Relaxed structures from a DFT study of Sb on Si's site at the stacking fault on (110) in WSi2 (I4/mmm)

They can include metastable forms and reference structures, such as a clean host or a free molecule. Learned potentials proposed many of the starting structures, and made any amorphous part.

A guest at one site (SbSi87W44), relaxed in r2SCAN:
132
Lattice="9.0289 0 0 4.4602 7.8503 0 -2.2572 0 24.9182" pbc="T T T"
Si 1.114 0.65 1.162
Si 5.629 0.65 1.162
W 3.372 1.964 1.165
W 7.887 1.964 1.165
Si 5.63 3.278 1.162
Si 10.145 3.278 1.163
Si 3.344 4.575 1.162
Si 7.859 4.575 1.162
W 5.602 5.889 1.165
W 10.117 5.889 1.165
Si 7.86 7.203 1.162
Si 12.375 7.203 1.162
W 0 0.003 3.431
W 4.515 0.003 3.43
Si 2.259 1.317 3.425
Si 6.774 1.317 3.425
Si 4.486 2.613 3.425
Si 9 2.613 3.426
W 2.231 3.928 3.431
W 6.745 3.927 3.43
Si 4.489 5.242 3.424
Si 9.004 5.242 3.425
Si 6.716 6.538 3.425
Si 11.23 6.538 3.426
Si 1.11 0.651 5.686
Si 5.628 0.651 5.682
W 3.373 1.966 5.699
W 7.888 1.967 5.701
Si 5.635 3.283 5.687
Si 10.149 3.283 5.688
Si 3.341 4.576 5.688
Si 7.857 4.575 5.686
W 5.602 5.891 5.697
W 10.117 5.893 5.699
Si 7.865 7.208 5.684
Si 12.379 7.207 5.688
Si 2.257 1.319 7.95
Si 4.492 2.621 7.946
Si 6.706 6.538 7.934
W 0.001 0.003 7.966
W 4.517 0.005 7.959
Si 6.776 1.317 7.956
Si 9.002 2.617 7.957
W 2.23 3.933 7.964
W 6.745 3.93 7.967
Si 4.49 5.242 7.957
Si 9.005 5.237 7.951
Si 11.232 6.544 7.955
Si 7.84 7.145 10.12
Si 5.667 0.649 10.219
Si 1.132 0.652 10.217
W 3.373 1.997 10.186
W 7.892 1.962 10.215
Si 1.089 3.288 10.217
Si 5.611 3.287 10.219
Si 3.372 4.586 10.209
Si 7.89 4.557 10.225
W 5.607 5.894 10.232
W 10.119 5.892 10.218
Si 3.325 7.21 10.221
Sb 3.407 0.635 12.477
Si 7.902 0.665 12.474
W 1.074 1.985 12.478
W 5.681 1.985 12.476
Si 7.873 3.272 12.472
Si 3.334 3.36 12.457
Si 5.643 4.56 12.472
Si 10.12 4.568 12.473
W 7.867 5.832 12.479
W 3.342 5.888 12.481
Si 10.184 7.147 12.476
Si 5.502 7.173 12.488
W 4.485 3.917 14.732
W 11.227 7.847 14.749
Si -0.007 1.309 14.76
Si 4.547 1.328 14.843
Si 2.218 2.617 14.761
Si 6.752 2.615 14.756
W 9.002 3.921 14.752
Si 2.228 5.231 14.758
Si 6.743 5.226 14.756
Si 4.45 6.529 14.768
Si 8.975 6.52 14.761
W 6.688 7.831 14.791
Si -1.147 0.644 17.031
Si 3.364 0.642 17.047
W 1.114 1.958 17.016
W 5.635 1.966 17.027
Si 3.374 3.278 17.03
Si 7.893 3.278 17.03
Si 1.08 4.567 17.028
Si 5.597 4.569 17.028
W 3.341 5.88 17.015
W 7.857 5.885 17.015
Si 5.596 7.195 17.043
Si 10.122 7.197 17.03
Si 0.001 1.313 19.293
Si 4.516 1.313 19.297
Si 2.227 2.609 19.293
Si 6.745 2.611 19.3
W 4.486 3.923 19.286
W 9.001 3.924 19.288
Si 2.23 5.237 19.294
Si 6.745 5.238 19.293
Si 4.455 6.532 19.297
Si 8.971 6.533 19.293
W 6.715 7.848 19.289
W 11.23 7.848 19.286
Si -1.144 0.647 21.557
Si 3.37 0.648 21.558
W 1.114 1.962 21.553
W 5.629 1.962 21.554
Si 3.372 3.276 21.557
Si 7.888 3.277 21.558
Si 1.086 4.573 21.557
Si 5.6 4.573 21.556
W 3.344 5.887 21.554
W 7.859 5.887 21.553
Si 5.602 7.201 21.558
Si 10.117 7.201 21.557
W 2.257 0 23.818
W 6.771 0 23.818
Si 0.001 1.314 23.819
Si 4.515 1.314 23.819
Si 2.228 2.611 23.818
Si 6.743 2.611 23.819
W 4.487 3.925 23.818
W 9.001 3.925 23.818
Si 2.231 5.239 23.819
Si 6.745 5.24 23.819
Si 4.458 6.536 23.819
Si 8.973 6.536 23.818

A guest at one site (SbSi87W44), relaxed in r2SCAN:
132
Lattice="9.0289 0 0 4.4602 7.8503 0 -2.2572 0 24.9182" pbc="T T T"
Si 1.112 0.647 1.149
Si 5.631 3.277 1.149
Si 7.862 4.575 1.144
Si 5.628 0.647 1.152
W 3.371 1.961 1.155
W 7.887 1.962 1.157
Si 10.145 3.277 1.152
Si 3.343 4.573 1.152
W 5.602 5.887 1.158
W 10.117 5.888 1.157
Si 7.861 7.201 1.152
Si 12.374 7.201 1.152
W 4.514 -0.001 3.427
Si 2.251 1.309 3.406
Si 6.776 1.311 3.416
Si 4.481 2.608 3.402
Si 9.001 2.61 3.417
W 2.23 3.925 3.427
W 6.753 3.93 3.415
Si 4.488 5.243 3.416
Si 9.007 5.242 3.418
Si 6.716 6.536 3.417
Si 11.228 6.534 3.42
W 4.458 7.848 3.426
Si 5.668 3.298 5.597
Si 1.107 0.643 5.68
Si 5.627 0.634 5.681
W 3.349 1.949 5.66
W 7.884 1.961 5.705
Si 10.142 3.278 5.687
Si 3.331 4.578 5.68
Si 7.867 4.577 5.695
W 5.601 5.885 5.706
W 10.12 5.889 5.702
Si 7.861 7.199 5.687
Si 12.379 7.203 5.685
W 0.009 0.005 7.98
Si 2.201 1.279 7.978
Si 6.853 1.257 7.976
Sb 4.522 2.632 7.975
Si 8.999 2.63 7.974
W 2.191 3.946 7.983
W 6.8 3.959 7.977
Si 9.004 5.238 7.975
Si 4.479 5.333 7.975
Si 6.731 6.528 7.977
Si 11.225 6.534 7.976
W 8.973 7.803 7.984
W 7.881 1.962 10.243
Si 7.897 4.576 10.247
W 5.598 5.885 10.244
W 10.122 5.889 10.245
Si 1.132 0.642 10.264
Si 5.655 0.638 10.268
W 3.352 1.95 10.289
Si 1.083 3.279 10.259
Si 3.359 4.578 10.264
Si 3.322 7.202 10.261
Si 7.832 7.198 10.259
Si 5.655 3.307 10.361
Si 3.399 0.637 12.5
Si 7.91 0.647 12.492
W 1.105 1.963 12.49
W 5.629 1.957 12.501
Si 3.339 3.282 12.495
Si 7.863 3.279 12.491
Si 5.625 4.589 12.521
Si 10.139 4.571 12.489
W 3.343 5.888 12.491
W 7.858 5.884 12.487
Si 5.574 7.205 12.487
Si 10.09 7.2 12.491
Si 0 1.312 14.75
W 4.486 3.925 14.741
W 9.002 3.926 14.742
W 6.717 7.849 14.739
W 11.231 7.849 14.74
Si 4.514 1.311 14.755
Si 2.225 2.612 14.751
Si 6.742 2.612 14.753
Si 2.23 5.237 14.751
Si 6.749 5.237 14.757
Si 4.456 6.539 14.751
Si 8.972 6.537 14.75
Si -1.148 0.646 17.016
Si 3.366 0.646 17.017
W 1.113 1.961 17.006
W 5.628 1.962 17.007
Si 3.374 3.278 17.018
Si 7.89 3.278 17.018
Si 1.082 4.571 17.017
Si 5.597 4.571 17.018
W 3.344 5.886 17.006
W 7.858 5.888 17.007
Si 5.605 7.203 17.018
Si 10.12 7.203 17.017
W 2.256 -0.001 19.276
W 6.77 0 19.276
Si 0.001 1.314 19.28
Si 4.515 1.314 19.28
Si 2.227 2.61 19.28
Si 6.742 2.61 19.28
W 4.486 3.924 19.276
W 9.001 3.925 19.276
Si 2.231 5.24 19.28
Si 6.746 5.24 19.28
Si 4.457 6.535 19.28
Si 8.972 6.535 19.28
Si -1.144 0.648 21.543
Si 3.371 0.648 21.544
W 1.114 1.962 21.543
W 5.629 1.962 21.543
Si 3.372 3.277 21.543
Si 7.887 3.277 21.544
Si 1.086 4.573 21.544
Si 5.601 4.573 21.543
W 3.344 5.887 21.543
W 7.859 5.888 21.542
Si 5.602 7.202 21.544
Si 10.117 7.202 21.544
W 2.257 0 23.809
W 6.771 -0.001 23.808
Si 0 1.314 23.806
Si 4.515 1.314 23.807
Si 2.228 2.611 23.805
Si 6.743 2.61 23.806
W 4.487 3.925 23.808
W 9.001 3.925 23.809
Si 2.231 5.239 23.807
Si 6.746 5.24 23.806
Si 4.458 6.536 23.806
Si 8.973 6.536 23.806

A guest at one site (SbSi87W44), relaxed in r2SCAN:
132
Lattice="9.0289 0 0 4.4602 7.8503 0 -2.2572 0 24.9182" pbc="T T T"
Si 1.109 0.646 1.133
Si 5.628 0.649 1.148
W 3.379 1.967 1.145
Si 5.633 3.279 1.15
Si 10.143 3.281 1.147
Si 3.344 4.574 1.148
Si 7.862 7.2 1.147
Si 12.366 7.198 1.137
W 7.885 1.963 1.156
Si 7.856 4.573 1.151
W 5.601 5.888 1.156
W 10.113 5.886 1.157
Si 2.292 1.335 3.332
W 4.511 0 3.433
Si 6.767 1.315 3.419
Si 4.495 2.617 3.426
Si 8.989 2.618 3.413
W 2.228 3.923 3.433
W 6.746 3.927 3.43
Si 4.486 5.235 3.419
Si 9.003 5.24 3.417
Si 6.716 6.524 3.413
Si 11.225 6.533 3.412
W 4.437 7.837 3.388
Sb 1.143 0.666 5.707
Si 5.625 0.665 5.705
W 3.425 1.994 5.714
W 7.846 1.985 5.714
Si 5.632 3.278 5.705
Si 10.14 3.375 5.707
Si 3.357 4.561 5.706
Si 7.848 4.567 5.706
W 5.601 5.841 5.714
W 10.126 5.894 5.714
Si 7.943 7.149 5.706
Si 12.318 7.168 5.705
Si 6.767 1.312 7.994
Si 4.497 2.619 7.989
Si 8.99 2.619 8.001
W 2.228 3.921 7.991
W 6.747 3.926 7.993
Si 4.487 5.232 7.996
Si 9.004 5.236 7.996
Si 6.718 6.525 8
Si 11.226 6.534 8.001
W 4.439 7.836 8.038
W 8.972 7.848 7.989
Si 2.295 1.33 8.08
W 7.885 1.962 10.25
W 10.114 5.885 10.248
Si 1.137 0.641 10.276
Si 5.654 0.645 10.26
W 3.382 1.967 10.26
Si 1.088 3.28 10.262
Si 5.609 3.279 10.259
Si 3.371 4.571 10.262
Si 7.883 4.57 10.257
W 5.604 5.887 10.25
Si 3.309 7.201 10.27
Si 7.839 7.2 10.261
Si 3.399 0.645 12.489
Si 7.911 0.648 12.488
W 1.114 1.962 12.485
W 5.629 1.961 12.486
Si 3.345 3.281 12.491
Si 7.86 3.278 12.483
Si 5.628 4.57 12.484
Si 10.141 4.572 12.487
W 3.343 5.887 12.485
W 7.859 5.886 12.486
Si 5.577 7.2 12.489
Si 10.09 7.203 12.486
W 2.257 -0.001 14.735
W 6.772 -0.001 14.735
Si 0.002 1.312 14.744
Si 4.517 1.312 14.744
Si 2.228 2.612 14.745
Si 6.742 2.613 14.744
W 4.487 3.925 14.735
W 9.002 3.924 14.735
Si 2.231 5.237 14.745
Si 6.746 5.236 14.744
Si 4.457 6.537 14.745
Si 8.972 6.537 14.744
Si -1.147 0.646 17.01
Si 3.367 0.646 17.01
W 1.114 1.962 17.001
W 5.629 1.962 17.001
Si 3.376 3.278 17.01
Si 7.89 3.278 17.01
Si 1.083 4.571 17.01
Si 5.598 4.571 17.01
W 3.344 5.887 17.002
W 7.859 5.887 17.001
Si 5.606 7.203 17.01
Si 10.12 7.203 17.01
W 2.256 0 19.271
W 6.771 0 19.271
Si 0.001 1.315 19.273
Si 4.516 1.315 19.273
Si 2.227 2.61 19.273
Si 6.742 2.61 19.274
W 4.487 3.925 19.271
W 9.001 3.925 19.271
Si 2.231 5.24 19.273
Si 6.746 5.24 19.273
Si 4.457 6.535 19.274
Si 8.972 6.535 19.273
Si -1.144 0.649 21.536
Si 3.37 0.648 21.537
W 1.115 1.963 21.538
W 5.629 1.962 21.539
Si 3.373 3.277 21.536
Si 7.887 3.277 21.538
Si 1.086 4.574 21.537
Si 5.6 4.574 21.537
W 3.344 5.888 21.539
W 7.858 5.888 21.538
Si 5.602 7.202 21.538
Si 10.116 7.202 21.536
W 2.256 0 23.806
W 6.77 0 23.804
Si 0.001 1.315 23.798
Si 4.515 1.315 23.802
Si 2.231 2.613 23.794
Si 6.742 2.611 23.801
W 4.487 3.926 23.805
W 9.001 3.925 23.806
Si 2.231 5.24 23.802
Si 6.744 5.239 23.802
Si 4.458 6.536 23.801
Si 8.971 6.535 23.799

A guest at one site (SbSi87W44), relaxed in r2SCAN:
132
Lattice="9.0289 0 0 4.4602 7.8503 0 -2.2572 0 24.9182" pbc="T T T"
Sb 1.145 0.666 1.167
Si 5.627 0.666 1.166
W 3.424 1.993 1.168
W 7.845 1.986 1.168
Si 5.629 3.276 1.167
Si 10.136 3.373 1.167
Si 3.359 4.563 1.166
Si 7.851 4.569 1.167
W 5.602 5.841 1.168
W 10.126 5.893 1.168
Si 7.939 7.147 1.167
Si 12.315 7.167 1.166
W 4.512 0 3.445
Si 4.496 2.617 3.448
W 2.228 3.923 3.445
W 6.746 3.926 3.449
Si 2.294 1.335 3.541
Si 6.767 1.315 3.454
Si 8.989 2.617 3.46
Si 4.486 5.235 3.454
Si 9.004 5.24 3.456
Si 6.716 6.523 3.46
Si 11.225 6.533 3.461
W 4.438 7.837 3.49
Si 1.107 0.644 5.74
Si 5.626 0.646 5.724
W 3.38 1.967 5.735
W 7.886 1.962 5.725
Si 5.637 3.28 5.723
Si 10.147 3.282 5.726
Si 3.341 4.572 5.724
Si 7.853 4.57 5.722
W 5.602 5.887 5.725
W 10.114 5.886 5.725
Si 7.866 7.201 5.726
Si 12.37 7.198 5.737
W 4.514 0 7.993
Si 2.26 1.312 7.995
Si 6.773 1.312 7.991
Si 4.489 2.615 7.999
Si 8.999 2.613 7.992
W 2.23 3.924 7.993
W 6.745 3.925 7.994
Si 4.489 5.236 7.992
Si 9.003 5.236 7.992
Si 6.715 6.537 7.992
Si 11.228 6.536 7.994
W 4.458 7.849 7.996
W 3.373 1.962 10.245
W 7.887 1.962 10.244
W 5.603 5.888 10.244
W 10.116 5.887 10.245
Si 1.141 0.646 10.253
Si 5.655 0.646 10.251
Si 1.089 3.278 10.251
Si 5.605 3.279 10.252
Si 3.371 4.571 10.251
Si 7.885 4.571 10.251
Si 3.319 7.203 10.252
Si 7.834 7.203 10.251
Si 3.397 0.646 12.475
Si 7.912 0.646 12.474
W 1.114 1.962 12.477
W 5.628 1.962 12.477
Si 3.345 3.279 12.474
Si 7.86 3.278 12.474
Si 5.628 4.572 12.474
Si 10.142 4.571 12.474
W 3.344 5.887 12.477
W 7.858 5.887 12.477
Si 5.576 7.203 12.474
Si 10.09 7.204 12.474
W 2.257 0 14.726
W 6.771 0 14.726
Si 0.002 1.312 14.732
Si 4.516 1.312 14.732
Si 2.227 2.613 14.732
Si 6.742 2.613 14.732
W 4.487 3.925 14.726
W 9.002 3.925 14.726
Si 2.231 5.237 14.732
Si 6.746 5.237 14.732
Si 4.457 6.538 14.732
Si 8.972 6.538 14.732
Si -1.147 0.646 16.997
Si 3.367 0.646 16.998
W 1.115 1.962 16.992
W 5.629 1.962 16.993
Si 3.377 3.279 16.997
Si 7.89 3.278 16.998
Si 1.083 4.571 16.998
Si 5.597 4.571 16.998
W 3.344 5.888 16.993
W 7.858 5.887 16.993
Si 5.606 7.204 16.998
Si 10.12 7.203 16.997
W 2.256 0 19.264
Si 0.002 1.315 19.259
Si 4.516 1.315 19.262
Si 2.231 2.612 19.255
Si 6.741 2.611 19.262
W 4.487 3.925 19.263
W 9.001 3.925 19.264
Si 2.232 5.24 19.262
Si 6.745 5.239 19.262
Si 4.458 6.535 19.262
Si 8.97 6.534 19.259
W 11.23 7.849 19.262
Si -1.148 0.646 21.512
Si 3.371 0.649 21.528
W 1.122 1.967 21.523
W 5.628 1.962 21.534
Si 3.376 3.279 21.529
Si 7.886 3.28 21.527
Si 1.087 4.574 21.528
Si 5.599 4.572 21.53
W 3.344 5.887 21.534
W 7.856 5.886 21.534
Si 5.605 7.199 21.527
Si 10.109 7.197 21.516
Si 0.035 1.334 23.711
W 2.254 0 23.81
Si 4.509 1.314 23.799
Si 2.239 2.617 23.805
Si 6.733 2.618 23.792
W 4.489 3.926 23.806
W 9 3.923 23.81
Si 2.228 5.234 23.799
Si 6.745 5.24 23.797
Si 4.46 6.524 23.792
Si 8.969 6.533 23.791
W 11.209 7.837 23.764

A guest at one site (SbSi87W44), relaxed in r2SCAN:
132
Lattice="9.0289 0 0 4.4602 7.8503 0 -2.2572 0 24.9182" pbc="T T T"
Si 1.109 0.646 1.191
Si 5.629 0.636 1.19
W 3.349 1.95 1.219
W 7.883 1.963 1.174
Si 10.138 3.277 1.184
Si 3.333 4.581 1.19
Si 7.869 4.58 1.177
W 5.6 5.886 1.174
W 10.118 5.889 1.177
Si 7.857 7.197 1.184
Si 12.375 7.202 1.186
Si 5.664 3.297 1.272
W 4.513 0 3.451
Si 2.25 1.31 3.467
Si 6.775 1.312 3.456
Si 4.481 2.608 3.471
Si 9 2.61 3.455
W 2.229 3.925 3.451
W 6.752 3.93 3.461
Si 4.487 5.243 3.456
Si 9.006 5.242 3.454
Si 6.715 6.536 3.455
Si 11.227 6.534 3.453
W 4.457 7.849 3.45
Si 1.108 0.645 5.723
Si 5.625 0.645 5.721
W 3.371 1.962 5.725
W 7.886 1.963 5.723
Si 5.634 3.279 5.724
Si 10.148 3.279 5.72
Si 3.34 4.572 5.721
Si 7.858 4.573 5.728
W 5.602 5.888 5.723
W 10.117 5.888 5.724
Si 7.864 7.203 5.72
Si 12.377 7.203 5.72
W 4.513 0 7.99
Si 2.258 1.311 7.987
Si 6.773 1.312 7.986
Si 4.485 2.612 7.987
Si 8.999 2.612 7.986
W 2.23 3.924 7.99
W 6.744 3.925 7.991
Si 4.489 5.237 7.986
Si 9.004 5.237 7.987
Si 6.715 6.538 7.986
Si 11.229 6.538 7.986
W 4.459 7.849 7.991
Si 1.141 0.645 10.245
Si 5.655 0.646 10.245
W 3.373 1.962 10.24
W 7.887 1.962 10.24
Si 1.089 3.278 10.245
Si 5.604 3.278 10.245
Si 3.371 4.571 10.245
Si 7.886 4.571 10.245
W 5.603 5.887 10.24
W 10.117 5.887 10.24
Si 3.319 7.203 10.245
Si 7.834 7.203 10.245
Si 3.398 0.646 12.468
Si 7.912 0.646 12.468
W 1.114 1.962 12.473
W 5.628 1.962 12.473
Si 3.346 3.278 12.467
Si 7.86 3.278 12.468
Si 5.628 4.571 12.468
Si 10.142 4.571 12.468
W 3.344 5.887 12.473
W 7.859 5.887 12.472
Si 5.576 7.203 12.468
Si 10.09 7.203 12.468
W 2.257 0 14.722
W 6.771 -0.001 14.722
Si 0.001 1.311 14.726
Si 4.516 1.312 14.727
Si 2.228 2.613 14.725
Si 6.742 2.612 14.726
W 4.488 3.925 14.722
W 9.002 3.925 14.722
Si 2.232 5.237 14.727
Si 6.747 5.237 14.726
Si 4.458 6.538 14.726
Si 8.972 6.538 14.726
Si -1.149 0.645 16.99
Si 3.368 0.645 16.992
W 1.114 1.961 16.988
W 5.629 1.962 16.99
Si 3.377 3.279 16.989
Si 7.89 3.279 16.993
Si 1.083 4.572 16.992
Si 5.601 4.573 16.985
W 3.345 5.887 16.99
W 7.86 5.888 16.989
Si 5.606 7.203 16.993
Si 10.12 7.203 16.992
Si -0.007 1.31 19.246
Si 2.224 2.608 19.243
W 2.256 -0.001 19.262
Si 4.518 1.312 19.257
Si 6.743 2.61 19.258
W 4.495 3.929 19.252
W 9.001 3.925 19.262
Si 2.23 5.243 19.257
Si 6.749 5.242 19.259
Si 4.458 6.536 19.258
Si 8.97 6.534 19.26
W 11.228 7.848 19.262
Si 3.407 3.297 21.442
Si -1.148 0.646 21.522
Si 3.372 0.636 21.523
W 1.092 1.95 21.494
W 5.626 1.963 21.539
Si 7.881 3.277 21.529
Si 1.076 4.581 21.523
Si 5.611 4.58 21.535
W 3.343 5.886 21.539
W 7.861 5.889 21.536
Si 5.6 7.197 21.529
Si 10.118 7.202 21.527
W 6.78 0.006 23.816
Si -0.059 1.28 23.816
Si 4.594 1.259 23.816
Sb 2.259 2.629 23.815
Si 6.741 2.629 23.815
W 8.96 3.949 23.816
W 4.539 3.956 23.816
Si 6.744 5.239 23.816
Si 2.222 5.336 23.816
Si 4.474 6.526 23.815
Si 8.965 6.532 23.815
W 6.717 7.803 23.815
